Relaxed structures from a DFT study of an In dangling bond (backed by two P and one O) near the interface of Al2O3 on In-terminated InP(001)

They can include metastable forms and reference structures, such as a clean host or a free molecule. Learned potentials proposed many of the starting structures, and made any amorphous part.

A reaction's end (Al58H3In56O98P48, charge +1), relaxed in HSE06:
263
Lattice="11.8136 0 0 0 11.8136 0 0.3338 0.4991 31.6408" pbc="T T T"
In 6.435 5.707 0.016
In 0.512 0.123 0.077
O 7.881 10.823 0.113
In 8.981 3.06 0.16
In 2.745 3.32 0.239
In 11.493 6.307 0.177
In 6.076 0.022 0.442
In 8.925 9.221 0.91
In 2.935 9.083 0.989
P 4.519 4.745 1.564
P 7.417 1.77 1.706
P 10.29 4.648 1.701
P 1.541 1.709 1.822
P 1.359 7.413 1.849
P 7.317 7.478 1.772
P 10.641 10.774 1.862
P 4.547 10.628 2.04
In 5.902 3.268 3.141
In 8.97 0.307 3.201
In 11.824 3.196 3.181
In 3.066 6.075 3.214
In 8.849 6.09 3.25
In 0.049 9.113 3.31
In 2.977 0.328 3.377
In 5.978 8.985 3.361
P 4.54 1.779 4.734
P 10.371 1.776 4.744
P 1.547 4.624 4.677
P 7.382 4.64 4.734
P 10.361 7.587 4.703
P 7.501 10.572 4.675
P 4.423 7.583 4.779
P 1.551 10.564 4.786
In 6.002 0.231 6.149
In 0.077 6.133 6.138
In 11.846 0.255 6.18
In 3.008 3.192 6.196
In 8.885 3.207 6.212
In 5.947 6.127 6.216
In 8.929 9.094 6.18
In 3.004 9.102 6.254
P 10.402 4.688 7.645
P 1.531 1.714 7.666
P 7.435 1.703 7.682
P 4.471 4.658 7.691
P 1.508 7.607 7.677
P 7.437 7.632 7.659
P 4.512 10.597 7.663
P 10.388 10.574 7.665
In 3.015 0.243 9.127
In 8.919 0.231 9.136
In 5.958 3.185 9.142
In 11.867 3.207 9.112
In 2.993 6.137 9.131
In 8.935 6.165 9.11
In 5.967 9.109 9.127
In 11.85 9.094 9.133
P 4.475 1.721 10.625
P 10.402 1.727 10.594
P 1.507 4.687 10.622
P 7.466 4.683 10.585
P 4.494 7.602 10.586
P 10.392 7.616 10.64
P 1.512 10.584 10.596
P 7.437 10.575 10.618
In 8.94 3.213 12.05
In 2.98 9.062 12
In 5.987 0.269 12.077
In 11.869 0.265 12.072
In 2.986 3.21 12.063
In 11.863 6.144 12.122
In 5.995 6.152 12.052
In 8.894 9.086 12.077
P 4.459 10.535 13.434
P 7.466 1.782 13.541
P 4.53 4.65 13.512
P 10.325 10.627 13.523
P 1.506 1.77 13.571
P 10.41 4.632 13.618
P 1.544 7.638 13.586
P 7.441 7.607 13.598
In 11.853 9.202 14.932
In 3.044 12.042 14.874
In 8.9 0.31 15.042
In 5.943 3.177 15.046
In 8.84 6.015 15.046
In 3.101 6.139 14.956
In 5.94 9.172 14.962
In 11.785 3.111 15.153
P 4.717 1.384 16.407
P 1.772 4.516 16.419
P 10.285 7.736 16.364
P 1.421 10.768 16.38
P 7.204 10.826 16.427
P 4.557 7.61 16.483
P 7.418 4.575 16.636
P 10.391 1.606 16.686
H 11.019 7.115 17.391
In 2.864 9.102 17.521
In 8.705 9.239 17.546
In 3.103 2.712 17.657
In 6.322 6.446 17.947
In 0.322 0.39 18.241
In 8.815 2.95 18.179
O 1.406 7.794 18.356
In 6.016 0.305 18.506
In 1.539 5.771 18.509
O 7.276 8.119 18.605
O 1.475 2.033 18.805
O 7.733 1.379 19.16
O 4.378 3.3 19.178
H 9.532 4.03 19.312
O 2.532 10.056 19.339
O 8.541 10.252 19.397
O 3.296 5.949 19.73
O 4.239 0.649 19.753
O 5.55 10.225 19.791
O 5.984 5.849 19.95
Al 1.105 8.681 19.854
Al 7.066 9.288 19.941
O 0.707 4.591 19.989
Al 4.579 4.777 20.039
O 11.265 9.303 19.969
O 11.488 11.766 20.135
Al 1.093 2.883 20.301
Al 3.853 10.795 20.302
Al 10.032 10.663 20.352
Al 4.337 2.189 20.784
O 11.917 7.112 20.797
Al 7.914 1.403 20.979
O 11.36 2.462 21.016
O 6.204 2.164 21.129
O 2.332 8.323 21.12
O 2.572 2.9 21.267
Al 3.066 6.79 21.268
O 9.478 0.454 21.354
Al 0.406 5.551 21.439
O 7.108 8.223 21.393
O 4.711 3.998 21.615
Al 6.179 6.69 21.552
Al 10.893 8.388 21.572
O 8.484 3.049 21.709
O 9.495 9.598 21.673
Al 11.312 0.799 21.839
O 3.133 10.653 21.994
Al 10.211 3.264 22.144
O 7.25 11.93 22.143
Al 6.67 3.639 22.153
O 2.087 5.612 22.18
O 4.536 6.858 22.17
O 4.238 1.148 22.365
O 10.852 4.916 22.375
O 1.191 0.9 22.566
Al 3.021 4.04 22.642
O 6.89 5.41 22.551
O 9.8 7.399 22.636
Al 2.137 9.262 22.633
Al 8.397 8.578 22.713
O 0.317 9.131 22.663
Al 5.907 1.028 22.845
Al 8.903 11.491 23.026
Al 2.806 12.123 23.017
O 10.794 11.472 23.245
O 10.921 2.3 23.453
O 6.445 2.638 23.587
Al 10.174 6.032 23.665
O 1.552 3.709 23.788
O 2.842 8.075 23.786
O 4.102 4.715 23.913
O 8.469 9.974 23.897
Al 0.978 2.025 23.98
O 7.552 7.688 24.035
Al 11.751 10.25 24.008
Al 3.763 6.528 24.051
O 8.761 1.099 24.16
Al 7.157 6.001 24.265
O 1.771 10.325 24.252
O 8.869 5.186 24.455
O 6.096 0.403 24.604
O 2.736 1.221 24.558
O 11.661 6.35 24.593
Al 7.266 1.711 24.823
Al 1.116 5.091 24.893
O 5.275 6.831 24.887
Al 10.217 1.627 25.117
Al 8.12 8.942 25.32
Al 2.363 8.951 25.257
O 12.003 1.406 25.423
Al 4.994 4.499 25.418
O 6.726 4.733 25.421
O 2.553 5.94 25.404
O 10.96 9.558 25.417
O 6.317 9.551 25.615
O 9.403 7.578 25.76
Al 8.459 4.119 25.915
Al 11.319 7.763 25.888
O 10.155 3.315 25.986
Al 3.64 1.369 26.086
Al 5.371 8.15 26.087
Al 6.037 11.226 26.086
O 4.572 2.924 26.156
O 7.775 2.486 26.255
O 1.204 8.3 26.382
O 3.689 8.731 26.366
O 9.678 0.457 26.502
O 0.989 4.271 26.468
O 4.524 11.796 26.761
O 8.555 9.711 26.912
Al 10.227 10.513 26.899
Al 0.701 0.967 27.013
O 4.458 5.293 27.017
Al 2.577 5.067 27.165
O 11.059 6.529 27.207
Al 9.294 6.638 27.249
O 12.019 11.166 27.249
O 2.343 1.42 27.323
Al 11.361 3.584 27.26
O 6.54 7.433 27.26
O 8.608 5.043 27.45
O 6.892 12.083 27.424
Al 8.383 1.283 27.611
Al 2.561 8.071 27.754
Al 4.771 3.623 27.917
O 11.494 1.988 28.056
O 1.893 6.413 28.119
Al 5.527 6.306 28.275
Al 7.639 8.848 28.273
O 3.031 3.774 28.378
O 10.786 9.419 28.426
O 4.131 7.528 28.528
O 6.125 4.609 28.648
Al 12.053 6.125 28.571
O 6.07 9.663 28.636
Al 5.352 12.158 28.555
O 4.845 2.058 28.652
O 8.821 7.467 28.673
O 8.534 2.676 28.765
O 11.643 4.423 28.834
Al 0.38 10.361 28.782
Al 7.853 4.248 28.923
O 1.97 9.514 28.851
Al 3.027 1.903 28.955
O 9.185 12.126 29.052
O 3.657 11.93 29.344
Al 10.635 1.22 29.436
Al 5.145 8.534 29.568
Al 9.995 8.395 29.686
O 11.455 7.105 29.822
O 8.46 9.537 29.769
O 6.078 7.068 29.942
O 11.77 11.706 29.908
Al 2.996 10.485 29.968
Al 8.019 11.2 30
O 6.421 12.016 30.035
O 1.704 2.136 30.153
Al 0.545 3.486 30.191
O 8.091 4.823 30.632
O 10.88 2.489 30.735
O 4.138 9.349 30.707
H 4.249 3.041 30.853
O 1.265 4.728 31.209
O 10.364 8.442 31.436
O 2.098 10.824 31.43

A reaction's end (Al58H3In56O98P48, charge +1), relaxed in HSE06:
263
Lattice="11.8136 0 0 0 11.8136 0 0.3338 0.4991 31.6408" pbc="T T T"
In 6.415 5.717 0.014
In 0.496 0.131 0.08
O 7.874 10.834 0.112
In 8.966 3.075 0.167
In 2.732 3.329 0.245
In 11.483 6.315 0.179
In 6.068 0.029 0.446
In 8.911 9.226 0.913
In 2.915 9.091 0.98
P 4.509 4.745 1.566
P 7.409 1.773 1.71
P 10.282 4.654 1.704
P 1.53 1.71 1.822
P 1.35 7.416 1.848
P 7.305 7.479 1.771
P 10.631 10.773 1.866
P 4.535 10.627 2.035
In 8.96 0.304 3.209
In 11.81 3.192 3.188
In 5.891 3.265 3.15
In 3.053 6.073 3.22
In 8.836 6.09 3.257
In 0.035 9.108 3.319
In 2.965 0.324 3.381
In 5.962 8.982 3.365
P 4.53 1.77 4.74
P 1.537 4.616 4.681
P 7.375 4.634 4.74
P 10.352 7.578 4.714
P 7.491 10.563 4.678
P 10.363 1.768 4.752
P 4.415 7.575 4.784
P 1.543 10.556 4.791
In 5.992 0.218 6.16
In 11.835 0.241 6.192
In 2.995 3.18 6.207
In 8.875 3.196 6.225
In 0.066 6.117 6.152
In 5.937 6.116 6.226
In 8.916 9.084 6.193
In 2.991 9.088 6.265
P 1.522 1.695 7.676
P 7.428 1.685 7.691
P 4.463 4.642 7.697
P 10.397 4.666 7.661
P 1.501 7.588 7.689
P 7.428 7.616 7.672
P 4.505 10.577 7.672
P 10.379 10.558 7.678
In 3.004 0.218 9.139
In 11.855 3.175 9.136
In 2.988 6.116 9.148
In 8.932 6.149 9.125
In 5.952 9.086 9.146
In 11.836 9.069 9.149
In 8.911 0.215 9.156
In 5.947 3.165 9.152
P 4.468 1.694 10.633
P 10.398 1.693 10.628
P 1.507 4.655 10.632
P 7.461 4.658 10.588
P 4.482 7.578 10.611
P 1.51 10.55 10.608
P 7.429 10.55 10.63
P 10.385 7.593 10.661
In 2.956 9.025 12.039
In 5.971 0.235 12.088
In 11.864 0.205 12.104
In 2.973 3.168 12.08
In 8.932 3.201 12.07
In 6.008 6.132 12.065
In 11.868 6.112 12.138
In 8.88 9.064 12.106
P 7.468 1.736 13.543
P 4.533 4.623 13.512
P 4.45 10.503 13.457
P 1.492 1.728 13.589
P 10.386 4.634 13.629
P 1.508 7.618 13.627
P 7.438 7.574 13.626
P 10.345 10.551 13.566
In 3.092 6.114 14.942
In 3.002 11.976 14.9
In 8.938 0.278 15.038
In 5.945 3.143 15.022
In 5.956 9.156 14.981
In 11.715 3.059 15.136
In 8.992 6.159 15.126
In 11.666 8.981 15.081
P 4.732 1.326 16.385
P 1.8 4.41 16.362
P 1.36 10.665 16.364
P 4.552 7.578 16.498
P 7.304 10.729 16.459
P 7.438 4.595 16.614
P 10.533 1.445 16.716
P 10.499 7.44 16.723
In 2.861 9.077 17.547
In 8.848 9.098 17.54
In 3.14 2.666 17.649
In 8.626 2.632 17.725
In 6.328 6.448 17.95
In 1.54 5.703 18.394
O 1.432 7.747 18.403
In 6.042 12.033 18.433
O 7.303 8.098 18.609
In 1.024 11.721 18.662
O 1.574 1.913 18.863
O 7.717 1.384 19.121
O 4.386 3.329 19.163
O 2.686 10.375 19.207
H 9.498 5.586 19.32
O 8.577 10.24 19.377
O 3.274 5.958 19.696
O 4.353 0.705 19.758
O 5.604 10.23 19.803
O 0.708 4.576 19.95
H 9.112 5.238 19.857
Al 0.822 8.323 19.909
Al 7.117 9.286 19.914
Al 4.567 4.806 20.021
O 5.98 5.864 19.951
O 11.16 9.23 19.979
Al 1.114 2.86 20.278
Al 3.974 10.877 20.328
O 11.596 11.661 20.286
Al 10.026 10.684 20.358
Al 4.38 2.233 20.767
Al 7.931 1.435 20.943
O 11.792 7.058 20.869
O 11.374 2.463 20.995
O 2.247 8.359 21.006
O 6.236 2.21 21.12
Al 3.048 6.834 21.213
O 9.5 0.485 21.313
O 2.583 2.922 21.263
Al 0.407 5.489 21.434
O 7.103 8.247 21.395
Al 6.166 6.719 21.537
O 8.516 3.097 21.633
O 4.718 4.025 21.6
Al 10.795 8.417 21.647
O 9.453 9.667 21.725
Al 11.335 0.804 21.866
O 3.157 10.663 21.969
Al 10.227 3.253 22.133
Al 6.678 3.679 22.135
O 2.082 5.642 22.139
O 4.512 6.908 22.126
O 7.27 11.963 22.116
O 4.261 1.157 22.349
O 10.841 4.911 22.379
O 6.882 5.447 22.545
O 1.216 0.918 22.573
Al 3.023 4.067 22.622
Al 2.102 9.292 22.563
O 9.727 7.418 22.666
Al 8.331 8.618 22.743
O 0.281 9.136 22.659
Al 5.932 1.062 22.829
Al 8.904 11.497 23.008
Al 2.828 12.135 23.017
O 10.786 11.494 23.26
O 10.939 2.296 23.434
O 6.477 2.671 23.567
Al 10.156 6.037 23.66
O 2.805 8.093 23.716
O 1.546 3.742 23.767
O 4.094 4.748 23.89
O 8.431 10.01 23.923
Al 1.006 2.044 23.983
Al 3.739 6.557 24.021
Al 11.745 10.27 24.011
O 8.77 1.128 24.132
O 7.509 7.721 24.062
O 1.765 10.35 24.207
Al 7.142 6.026 24.266
O 8.849 5.203 24.448
O 6.106 0.432 24.587
O 2.75 1.25 24.551
O 11.642 6.369 24.578
Al 7.28 1.735 24.809
Al 1.105 5.116 24.883
O 5.243 6.852 24.873
Al 10.224 1.64 25.103
Al 2.348 8.961 25.205
Al 8.098 8.967 25.342
O 12.012 1.432 25.419
Al 4.975 4.547 25.409
O 6.709 4.762 25.421
O 2.54 5.974 25.378
O 10.946 9.58 25.412
O 6.299 9.58 25.624
O 9.388 7.601 25.761
Al 8.45 4.139 25.911
Al 11.302 7.784 25.881
O 10.154 3.337 25.965
Al 3.638 1.403 26.088
O 4.557 2.964 26.142
Al 5.355 8.171 26.079
Al 6.03 11.259 26.074
O 7.772 2.507 26.245
O 1.193 8.323 26.344
O 3.669 8.754 26.319
O 9.67 0.478 26.486
O 0.985 4.295 26.455
O 4.52 11.827 26.749
O 8.547 9.735 26.922
Al 10.217 10.537 26.899
Al 0.696 0.991 27.014
O 4.441 5.327 27.009
Al 11.354 3.606 27.249
Al 2.566 5.093 27.16
O 11.051 6.552 27.199
Al 9.284 6.659 27.25
O 6.537 7.453 27.243
O 12.007 11.189 27.242
O 2.337 1.445 27.32
O 8.606 5.061 27.445
O 6.885 12.107 27.416
Al 8.378 1.302 27.603
Al 2.551 8.106 27.721
Al 4.761 3.65 27.905
O 11.48 2.011 28.046
O 1.883 6.448 28.099
Al 5.521 6.331 28.262
Al 7.635 8.87 28.28
O 3.023 3.802 28.371
O 10.783 9.434 28.42
O 4.128 7.57 28.487
O 4.837 2.084 28.635
O 6.119 4.632 28.627
Al 12.047 6.15 28.564
O 6.071 9.681 28.644
Al 5.35 12.185 28.553
O 8.813 7.484 28.675
O 8.527 2.694 28.752
O 11.644 4.445 28.821
O 1.965 9.543 28.826
Al 0.372 10.385 28.776
Al 7.844 4.265 28.919
Al 3.021 1.929 28.956
O 9.18 12.143 29.04
O 3.656 11.952 29.34
Al 10.624 1.244 29.431
Al 5.133 8.552 29.56
Al 9.992 8.412 29.687
O 11.449 7.122 29.82
O 8.462 9.558 29.769
O 6.051 7.078 29.934
O 11.759 11.729 29.901
Al 2.989 10.506 29.956
Al 8.016 11.22 29.999
O 6.419 12.043 30.031
O 1.689 2.155 30.142
Al 0.534 3.506 30.187
O 8.074 4.834 30.628
O 10.865 2.513 30.726
O 4.121 9.361 30.696
H 4.221 3.05 30.839
O 1.256 4.745 31.206
O 10.355 8.453 31.436
O 2.082 10.834 31.415
